Relaxed structures: C2/m Sr2Ru3O10(100) on P213 RhSi(111)

2 cells of Sr2Ru3O10(100) on 2 of RhSi(111), with [001] along [10-1]; the film is strained by +3.6% and +1.1% in the plane and −2.1% along its normal. The learned potential PET-MAD placed the film on the substrate, for up to three pairs of terminations. DFT then relaxed up to 6 Å on each side of the interface, with the rest of the substrate held and the rest of the film rigid, and the same atoms of each slab alone.

The interface (60 O, 40 Rh, 18 Ru, 40 Si and 12 Sr atoms), relaxed in r2SCAN+rVV10:
170
Lattice="6.6151 0 0 0 11.4577 0 0 0 43.2" pbc="T T F"
Rh 3.308 1.911 7.545
Rh 0.001 7.64 7.545
Si 5.507 2.399 8.145
Si 5.943 5.495 8.148
Si 2.199 8.127 8.145
Si 2.636 11.224 8.148
Si 1.789 3.571 8.152
Si 5.096 9.3 8.152
Rh 4.938 0.065 8.928
Rh 0.893 1.427 8.925
Rh 4.099 4.249 8.926
Rh 1.63 5.794 8.928
Rh 4.2 7.156 8.925
Rh 0.792 9.978 8.926
Si 3.306 1.915 9.835
Si 6.614 7.644 9.835
Rh 0.003 3.818 10.125
Rh 3.31 9.547 10.125
Si 6.005 1.548 10.771
Si 2.275 4.428 10.771
Si 4.956 5.486 10.772
Si 2.698 7.277 10.771
Si 5.582 10.157 10.771
Si 1.649 11.214 10.772
Rh 3.974 0.408 11.636
Rh 1.67 2.084 11.637
Rh 4.276 3.241 11.637
Rh 0.666 6.136 11.636
Rh 4.978 7.813 11.637
Rh 0.968 8.97 11.637
Si 6.614 3.82 12.514
Si 3.307 9.549 12.514
Rh 0 0 12.67
Rh 3.307 5.729 12.67
Si 2.263 0.603 13.485
Si 4.961 1.658 13.485
Si 2.699 3.468 13.485
Si 5.57 6.332 13.485
Si 1.654 7.387 13.485
Si 6.006 9.197 13.485
Rh 0.64 2.279 14.325
Rh 4.961 4.035 14.325
Rh 1.014 5.144 14.325
Rh 3.948 8.008 14.325
Rh 1.654 9.764 14.325
Rh 4.321 10.873 14.325
Si 0.001 0.022 15.177
Si 3.3 5.716 15.187
Rh 3.297 1.911 15.381
Rh 0.018 7.636 15.388
Si 5.549 2.514 16.204
Si 1.671 3.573 16.197
Si 6.014 5.377 16.203
Si 2.258 8.227 16.169
Si 4.977 9.281 16.172
Si 2.692 11.14 16.179
Rh 4.963 0.197 16.965
Rh 0.974 1.39 17.045
Rh 3.996 4.202 16.993
Rh 4.303 7.041 16.969
Rh 0.666 9.965 16.978
Rh 1.647 5.903 17.059
Si 0.043 7.605 17.91
Si 3.184 1.951 17.972
Rh 3.293 9.52 17.969
Rh 0.032 3.818 18.226
Si 5.899 1.564 18.878
Si 5.028 5.484 18.905
Si 2.673 7.365 18.88
Si 5.518 10.132 18.875
Si 1.655 11.134 18.88
Si 2.25 4.461 18.974
Rh 3.909 0.253 19.541
Rh 4.937 7.782 19.516
Rh 4.129 3.337 19.615
Rh 0.9 9.024 19.58
Rh 1.438 1.802 19.867
Rh 0.783 6.09 19.864
Si 0.221 3.898 20.753
Si 3.407 10.147 21.299
O 4.493 8.913 21.376
O 5.365 3.696 21.468
O 1.84 9.51 21.603
Sr 5.328 1.173 22.02
O 1.389 3.795 21.959
O 1.38 1.094 22.064
Sr 4.728 6.459 22.107
O 1.53 6.55 22.177
O 3.622 10.808 22.847
O 6.254 10.721 23.111
Ru 1.488 10.854 23.241
Ru 1.637 8.134 23.34
O 6.259 8.068 23.327
O 3.581 2.375 23.381
Ru 1.537 2.488 23.483
O 3.469 5.032 23.492
Ru 1.485 5.066 23.504
Ru 4.985 9.372 23.56
O 6.135 5.128 23.679
O 3.597 7.982 23.681
O 6.207 2.346 23.872
Ru 4.844 3.729 23.881
O 1.773 0.793 24.497
O 1.626 6.652 24.636
O 1.499 9.515 24.662
O 1.588 3.754 24.971
O 4.838 9.831 25.284
Sr 4.179 0.899 25.471
Sr 4.113 6.435 25.534
O 4.626 3.767 25.64
O 6.178 0.977 26.993
Sr 0.06 3.819 27.013
O 6.178 6.706 26.993
Sr 0.06 9.548 27.013
O 2.785 0.972 27.423
O 2.785 6.701 27.423
O 2.696 3.845 27.654
O 2.696 9.574 27.654
O 4.785 2.382 28.742
O 4.785 5.304 28.739
O 4.785 8.111 28.742
O 4.785 11.033 28.739
Ru 6.125 0.974 28.823
Ru 2.807 2.324 28.823
Ru 2.829 5.354 28.82
Ru 6.125 6.703 28.823
Ru 2.807 8.053 28.823
Ru 2.829 11.083 28.82
O 0.853 2.369 28.9
O 0.84 5.296 28.905
O 0.853 8.098 28.9
O 0.84 11.025 28.905
O 2.931 3.837 29.988
O 2.931 9.566 29.988
O 2.845 0.98 30.221
O 2.845 6.709 30.221
Sr 5.567 3.86 30.63
Sr 5.567 9.589 30.63
O 6.057 0.983 30.652
O 6.057 6.712 30.652
Sr 1.425 1.005 32.22
O 0.959 3.85 32.24
Sr 1.425 6.734 32.22
O 0.959 9.579 32.24
O 4.084 3.863 32.656
O 4.084 9.592 32.656
O 4.006 0.999 32.945
O 4.006 6.728 32.945
O 6.181 2.4 33.772
O 6.19 5.331 33.785
O 6.181 8.129 33.772
O 6.19 11.06 33.785
Ru 0.948 3.87 34.032
Ru 0.948 9.598 34.032
Ru 4.249 2.532 34.064
Ru 4.252 5.196 34.066
Ru 4.249 8.261 34.064
Ru 4.252 10.925 34.066
O 2.227 2.457 34.242
O 2.225 5.275 34.243
O 2.227 8.186 34.242
O 2.225 11.004 34.243
O 4.404 1.003 35.273
O 4.404 6.732 35.273
O 4.39 3.868 35.437
O 4.39 9.597 35.437
Sr 0.407 1.013 35.558
Sr 0.407 6.742 35.558
O 0.449 3.844 35.724
O 0.449 9.573 35.724

The strained slab of C2/m Sr2Ru3O10(100) alone (60 O, 18 Ru and 12 Sr atoms), relaxed in r2SCAN+rVV10:
90
Lattice="6.6151 0 0 0 11.4577 0 0 0 26.88" pbc="T T F"
O 5.118 3.751 6.555
O 5.118 9.481 6.555
Sr 5.186 1.114 6.74
Sr 5.186 6.843 6.74
O 1.22 3.88 6.803
O 1.22 9.609 6.803
O 1.18 1.025 6.997
O 1.18 6.754 6.997
O 3.397 5.336 8.04
O 3.396 11.065 8.04
O 3.35 2.507 8.075
O 3.35 8.236 8.075
Ru 1.369 2.554 8.19
Ru 1.365 5.182 8.186
Ru 1.368 8.283 8.19
Ru 1.364 10.911 8.186
Ru 4.673 3.931 8.261
Ru 4.672 9.66 8.261
O 6.072 2.463 8.532
O 6.004 5.362 8.464
O 6.071 8.192 8.532
O 6.004 11.091 8.464
O 1.576 1.004 9.31
O 1.576 6.733 9.31
O 1.52 3.888 9.618
O 1.519 9.616 9.618
Sr 4.175 1.075 10.036
Sr 4.175 6.805 10.036
O 4.608 3.808 10.058
O 4.608 9.537 10.057
O 6.127 0.971 11.606
Sr 0.009 3.813 11.627
O 6.127 6.7 11.606
Sr 0.009 9.542 11.627
O 2.734 0.966 12.037
O 2.734 6.695 12.037
O 2.645 3.839 12.268
O 2.645 9.568 12.268
Ru 6.074 0.968 13.436
Ru 2.756 2.318 13.436
O 4.734 2.376 13.355
Ru 2.778 5.348 13.434
O 4.734 5.298 13.352
Ru 6.074 6.697 13.436
Ru 2.756 8.047 13.436
O 4.734 8.105 13.355
O 4.734 11.027 13.352
Ru 2.778 11.077 13.434
O 0.802 2.363 13.513
O 0.789 5.29 13.519
O 0.802 8.092 13.513
O 0.789 11.019 13.519
O 2.88 3.832 14.602
O 2.88 9.56 14.602
O 2.794 0.974 14.835
O 2.794 6.703 14.835
Sr 5.517 3.854 15.243
Sr 5.517 9.583 15.243
O 6.006 0.977 15.265
O 6.006 6.706 15.265
Sr 1.374 0.999 16.834
Sr 1.374 6.728 16.834
O 0.908 3.844 16.853
O 0.908 9.573 16.853
O 4.034 3.857 17.269
O 4.034 9.586 17.269
O 3.955 0.993 17.558
O 3.955 6.722 17.558
O 6.13 2.394 18.385
O 6.14 5.325 18.398
O 6.13 8.123 18.385
O 6.14 11.054 18.398
Ru 0.897 3.864 18.645
Ru 0.897 9.592 18.645
Ru 4.199 2.526 18.678
Ru 4.201 5.19 18.679
Ru 4.199 8.255 18.678
Ru 4.201 10.919 18.679
O 2.176 2.451 18.856
O 2.174 5.269 18.857
O 2.176 8.18 18.856
O 2.174 10.998 18.857
O 4.354 0.997 19.887
O 4.354 6.726 19.887
O 4.339 3.862 20.05
O 4.339 9.591 20.05
Sr 0.356 1.008 20.171
Sr 0.356 6.736 20.171
O 0.399 3.838 20.337
O 0.399 9.567 20.337

The interface (60 O, 40 Rh, 18 Ru, 40 Si and 12 Sr atoms), relaxed in r2SCAN+rVV10:
170
Lattice="6.6151 0 0 0 11.4577 0 0 0 40.96" pbc="T T F"
Si 5.491 2.373 6.701
Si 1.82 3.573 6.705
Si 5.928 5.526 6.702
Si 2.184 8.101 6.701
Si 5.128 9.302 6.705
Si 2.62 11.255 6.702
Rh 4.865 0.188 7.341
Rh 1.036 1.43 7.34
Rh 4.032 4.125 7.339
Rh 1.557 5.917 7.341
Rh 4.343 7.159 7.34
Rh 0.724 9.854 7.339
Si 3.309 1.914 8.117
Si 0.002 7.643 8.117
Rh 0.004 3.819 8.51
Rh 3.311 9.547 8.51
Si 6.011 1.552 9.217
Si 2.268 4.43 9.213
Si 4.958 5.477 9.218
Si 2.704 7.281 9.217
Si 5.576 10.159 9.213
Si 1.65 11.206 9.218
Rh 3.97 0.397 10.041
Rh 1.666 2.093 10.04
Rh 4.286 3.241 10.04
Rh 0.662 6.126 10.041
Rh 4.973 7.822 10.04
Rh 0.979 8.97 10.04
Si 6.614 3.82 10.93
Si 3.307 9.549 10.93
Rh 0.001 0 11.091
Rh 3.309 5.729 11.091
Si 2.263 0.603 11.894
Si 4.961 1.658 11.894
Si 2.699 3.468 11.894
Si 5.57 6.332 11.894
Si 1.654 7.387 11.894
Si 6.006 9.197 11.894
Rh 0.64 2.279 12.735
Rh 4.961 4.035 12.735
Rh 1.014 5.144 12.735
Rh 3.948 8.008 12.735
Rh 1.654 9.764 12.735
Rh 4.321 10.873 12.735
Si 0 0 13.601
Si 3.307 5.729 13.601
Rh 3.301 1.923 13.786
Rh 6.613 7.631 13.785
Si 5.564 2.522 14.624
Si 1.652 3.554 14.613
Si 6.003 5.365 14.631
Si 2.247 8.228 14.581
Si 4.965 9.296 14.582
Si 2.707 11.13 14.59
Rh 4.975 0.215 15.388
Rh 3.972 4.234 15.418
Rh 1.639 5.882 15.427
Rh 4.27 7.069 15.425
Rh 0.657 9.942 15.394
Rh 1.02 1.335 15.485
Si 6.577 7.649 16.274
Si 3.263 1.917 16.36
Rh 3.315 9.532 16.38
Rh 0 3.76 16.518
Si 5.598 10.127 17.236
Si 2.685 7.275 17.332
Si 1.696 11.167 17.275
Si 5.982 1.512 17.369
Si 2.22 4.398 17.366
Si 4.878 5.506 17.431
Rh 3.939 0.23 17.983
Rh 4.192 3.265 18.035
Rh 0.533 6.03 18.036
Rh 4.918 7.921 17.98
Rh 1.034 8.841 17.977
Rh 1.523 2.122 18.394
Rh 0.095 11.287 18.927
Rh 3.097 5.803 19.073
Si 0.363 4.027 19.275
Si 3.514 10.219 19.792
O 5.498 3.841 19.948
O 4.706 9.085 19.892
O 2.003 9.599 20.166
O 1.7 1.516 20.495
O 1.5 4.174 20.535
Sr 4.991 1.544 20.602
Sr 5.561 6.859 20.71
O 1.819 6.824 20.832
O 3.722 11.011 21.296
O 6.477 11.065 21.262
Ru 1.678 11.249 21.716
O 3.836 5.399 21.8
Ru 1.719 2.82 22.01
Ru 1.952 8.386 22.02
O 3.699 2.753 22.113
Ru 1.762 5.337 22.128
O 6.603 8.445 22.129
Ru 5.24 9.758 22.062
O 6.36 2.675 22.272
O 3.92 8.361 22.278
Ru 5.081 4.091 22.43
O 6.453 5.468 22.416
O 1.862 1.116 23.004
O 1.806 9.93 23.138
O 2.059 6.878 23.274
O 1.824 4.008 23.566
O 5.254 10.501 23.702
Sr 4.476 1.42 24.116
Sr 4.45 6.78 24.104
O 4.893 4.158 24.196
O 6.479 1.565 25.54
O 6.479 7.294 25.54
Sr 0.361 4.452 25.56
Sr 0.361 10.181 25.56
O 3.086 1.571 25.97
O 3.086 7.299 25.97
O 2.997 4.426 26.201
O 2.997 10.155 26.201
O 5.086 0.161 27.289
O 5.086 2.967 27.285
O 5.086 5.889 27.289
O 5.086 8.696 27.285
O 1.154 0.173 27.447
Ru 3.108 0.218 27.37
Ru 6.426 1.568 27.37
Ru 3.13 2.917 27.367
O 1.154 5.902 27.447
Ru 3.108 5.947 27.37
Ru 6.426 7.297 27.37
Ru 3.13 8.646 27.367
O 1.141 2.975 27.452
O 1.141 8.704 27.452
O 3.232 4.434 28.535
O 3.232 10.163 28.535
O 3.146 1.562 28.768
O 3.146 7.291 28.768
O 6.358 1.559 29.199
Sr 5.869 4.411 29.177
O 6.358 7.288 29.199
Sr 5.869 10.14 29.177
Sr 1.726 1.537 30.767
O 1.26 4.421 30.787
Sr 1.726 7.266 30.767
O 1.26 10.15 30.787
O 4.385 4.408 31.203
O 4.385 10.137 31.203
O 4.307 1.543 31.491
O 4.307 7.272 31.491
O 6.482 0.142 32.319
O 6.491 2.94 32.331
O 6.482 5.871 32.319
O 6.491 8.669 32.331
Ru 4.55 0.011 32.611
Ru 4.553 3.075 32.613
Ru 1.249 4.402 32.579
Ru 4.55 5.739 32.611
Ru 4.553 8.804 32.613
Ru 1.249 10.13 32.579
O 2.528 0.085 32.789
O 2.526 2.996 32.79
O 2.528 5.814 32.789
O 2.526 8.725 32.79
O 4.705 1.539 33.82
O 4.705 7.268 33.82
O 4.691 4.403 33.984
O 4.691 10.132 33.984
Sr 0.708 1.529 34.105
Sr 0.708 7.258 34.105
O 0.75 4.427 34.271
O 0.75 10.156 34.271

The interface (60 O, 40 Rh, 18 Ru, 40 Si and 12 Sr atoms), relaxed in r2SCAN+rVV10:
170
Lattice="6.6151 0 0 0 11.4577 0 0 0 43.2" pbc="T T F"
Si 3.307 1.919 7.428
Si -0.001 7.648 7.428
Rh 0.005 3.819 8.03
Rh 3.313 9.548 8.03
Si 6.043 1.611 8.49
Si 2.206 4.428 8.492
Si 4.997 5.427 8.493
Si 2.736 7.34 8.49
Si 5.514 10.157 8.492
Si 1.689 11.156 8.493
Rh 4.107 0.497 9.25
Rh 0.799 6.226 9.25
Rh 1.686 1.934 9.254
Rh 4.14 3.312 9.252
Rh 4.993 7.663 9.254
Rh 0.833 9.04 9.252
Si 6.614 3.821 10.276
Si 3.306 9.549 10.276
Rh 0.004 0 10.509
Rh 3.311 5.729 10.509
Si 2.268 0.603 11.194
Si 4.965 1.662 11.196
Si 2.695 3.468 11.193
Si 5.575 6.332 11.194
Si 1.658 7.39 11.196
Si 6.002 9.197 11.193
Rh 0.687 2.318 12.028
Rh 4.968 3.976 12.028
Rh 0.957 5.168 12.028
Rh 3.994 8.047 12.028
Rh 1.661 9.705 12.028
Rh 4.264 10.897 12.028
Si 0 0 12.902
Si 3.307 5.729 12.902
Rh 3.307 1.91 13.081
Rh 0 7.638 13.081
Si 5.57 2.513 13.896
Si 1.654 3.567 13.896
Si 6.006 5.377 13.896
Si 2.263 8.242 13.896
Si 4.961 9.296 13.896
Si 2.699 11.106 13.896
Rh 4.961 0.216 14.737
Rh 1.014 1.324 14.737
Rh 3.948 4.189 14.737
Rh 1.654 5.944 14.737
Rh 4.321 7.053 14.737
Rh 0.64 9.918 14.737
Si 3.316 1.912 15.61
Si 6.601 7.658 15.602
Rh 6.613 3.824 15.714
Rh 3.307 9.566 15.757
Si 5.991 1.567 16.607
Si 4.942 5.464 16.617
Si 2.684 7.329 16.593
Si 1.64 11.17 16.632
Si 2.277 4.401 16.657
Si 5.56 10.127 16.672
Rh 1.618 2.031 17.363
Rh 4.324 3.244 17.407
Rh 0.679 6.125 17.36
Rh 4.894 7.811 17.4
Rh 0.986 8.99 17.376
Rh 3.977 0.363 17.457
Si 0.059 3.848 18.157
Si 3.413 9.557 18.363
Rh 6.574 0.052 18.601
Rh 3.339 5.737 18.56
Si 5.54 6.435 19.242
Si 1.728 7.424 19.241
Si 2.167 0.724 19.322
Si 4.903 1.667 19.279
Rh 1.082 2.659 19.936
Rh 0.869 5.346 19.944
Rh 1.723 9.627 19.974
Rh 5.244 3.807 20.066
Rh 4.206 8.072 20.118
Si 2.936 3.967 20.218
Si 5.989 9.68 20.208
Rh 4.053 11.088 20.163
O 0.219 3.923 21.44
O 0.095 9.95 21.666
O 3.528 4.178 21.771
O 3.736 7.418 22.125
O 3.625 10.19 22.11
Sr 6.561 1.123 22.21
Sr 0.147 7.356 22.166
O 3.688 1.303 22.441
O 1.604 5.639 23.214
O 5.473 5.574 23.233
Ru 3.575 5.722 23.298
O 1.581 2.871 23.422
Ru 3.556 2.883 23.51
Ru 0.221 4.261 23.489
Ru 3.605 8.808 23.525
O 5.502 2.886 23.563
O 1.603 8.649 23.609
Ru 3.571 11.286 23.691
O 1.535 11.391 23.709
O 5.577 8.643 23.812
O 5.563 11.343 23.995
Ru 0.302 9.972 24.134
O 3.471 7.102 24.57
O 3.571 4.38 24.734
O 3.406 1.491 24.817
O 3.501 9.957 25.099
O 0.29 4.429 25.35
Sr 0.908 1.763 25.542
Sr 1.025 6.888 25.519
O 0.516 9.851 25.836
O 5.522 1.546 27.048
O 5.522 7.274 27.048
Sr 5.025 4.388 27.068
Sr 5.025 10.116 27.068
O 2.299 1.54 27.478
O 2.299 7.269 27.478
O 2.388 4.414 27.709
O 2.388 10.143 27.709
O 0.299 0.144 28.793
O 0.299 2.951 28.797
O 0.299 5.872 28.793
O 0.299 8.679 28.797
Ru 2.256 0.194 28.875
Ru 5.575 1.543 28.878
Ru 2.278 2.893 28.878
Ru 2.256 5.923 28.875
Ru 5.575 7.271 28.878
Ru 2.278 8.622 28.878
O 4.245 0.136 28.96
O 4.232 2.938 28.954
O 4.245 5.865 28.96
O 4.232 8.666 28.954
O 2.154 4.406 30.043
O 2.154 10.135 30.043
O 2.24 1.549 30.276
O 2.24 7.278 30.276
O 5.642 1.552 30.707
Sr 6.132 4.429 30.685
O 5.642 7.281 30.707
Sr 6.132 10.158 30.685
Sr 3.659 1.574 32.275
O 4.126 4.418 32.294
Sr 3.659 7.303 32.275
O 4.126 10.147 32.294
O 1 4.432 32.711
O 1 10.161 32.711
O 1.078 1.568 32.999
O 1.078 7.296 32.999
O 5.509 0.171 33.839
O 5.518 2.969 33.827
O 5.509 5.9 33.839
O 5.518 8.697 33.827
Ru 0.832 0.036 34.121
Ru 0.835 3.1 34.119
Ru 4.137 4.438 34.087
Ru 0.832 5.764 34.121
Ru 0.835 8.829 34.119
Ru 4.137 10.167 34.087
O 2.859 0.115 34.298
O 2.857 3.026 34.297
O 2.859 5.844 34.298
O 2.857 8.755 34.297
O 0.68 1.572 35.328
O 0.68 7.301 35.328
O 0.695 4.437 35.492
O 0.695 10.166 35.492
Sr 4.678 1.582 35.612
Sr 4.678 7.311 35.612
O 4.635 4.412 35.779
O 4.635 10.141 35.779
